Relaxed crystal structures

GdYFe2O6 (Pmc21), relaxed in r2SCAN:
{"group": "Pmc2_1", "cell": {"a": 7.63, "b": 5.299, "c": 5.61}, "sites": [["Gd", "2a", 0, 0.2323, 0], ["Y", "2b", 0.5, 0.2684, 0.1356], ["Fe", "4c", 0.2521, 0.2491, 0.5671], ["O", "2a", 0, 0.3525, 0.5994], ["O", "2b", 0.5, 0.1385, 0.5266], ["O", "4c", 0.1976, 0.056, 0.2628], ["O", "4c", 0.3082, 0.445, 0.8694]]}

GdYGa2O6 (Pmc21), relaxed in r2SCAN:
{"group": "Pmc2_1", "cell": {"a": 7.581, "b": 5.288, "c": 5.539}, "sites": [["Gd", "2a", 0, 0.2335, 0.003], ["Y", "2b", 0.5, 0.2666, 0.1309], ["Ga", "4c", 0.252, 0.2493, 0.5658], ["O", "2a", 0, 0.3468, 0.5936], ["O", "2b", 0.5, 0.1449, 0.5304], ["O", "4c", 0.2006, 0.0529, 0.2637], ["O", "4c", 0.305, 0.4479, 0.8664]]}
